Relaxed crystal structures

Rb2Cu2SnTe4 (Fmm2), relaxed in r2SCAN:
{"group": "Fmm2", "cell": {"a": 12.024, "b": 12.933, "c": 7.336}, "sites": [["Rb", "8b", 0.25, 0.25, 0], ["Cu", "8d", 0.1119, 0, 0.0927], ["Sn", "4a", 0, 0, 0.5224], ["Te", "8c", 0, 0.1553, 0.2524], ["Te", "8d", 0.1825, 0, 0.757]]}

Rb2Cu2SnTe4 (Ibam), relaxed in r2SCAN:
{"group": "Ibam", "cell": {"a": 5.952, "b": 13.146, "c": 15.328}, "sites": [["Rb", "8j", 0.2392, 0.3811, 0], ["Cu", "8g", 0, 0.2618, 0.25], ["Sn", "4a", 0, 0, 0.25], ["Te", "16k", 0.2403, 0.1346, 0.146]]}

Rb2Cu2SnTe4 (C2/c), relaxed in r2SCAN:
{"group": "I2/a", "cell": {"a": 15.278, "b": 6.006, "c": 13.091, "beta": 87.89}, "sites": [["Rb", "8f", 0.0037, 0.2387, 0.3818], ["Cu", "8f", 0.2514, 0.0309, 0.2619], ["Sn", "4e", 0.25, -0.0176, 0], ["Te", "8f", 0.1433, 0.2354, 0.1321], ["Te", "8f", 0.149, 0.7558, 0.8623]]}

CuRhSnS4 (P4122), relaxed in r2SCAN:
{"group": "P4_122", "cell": {"a": 7.174, "c": 10.151}, "sites": [["Rh", "4a", 0, 0.2436, 0], ["Sn", "4b", 0.5, 0.2421, 0], ["Cu", "4c", 0.2421, 0.2421, 0.375], ["S", "8d", -0.0095, 0.2329, 0.2351], ["S", "8d", 0.5176, 0.2342, 0.2536]]}
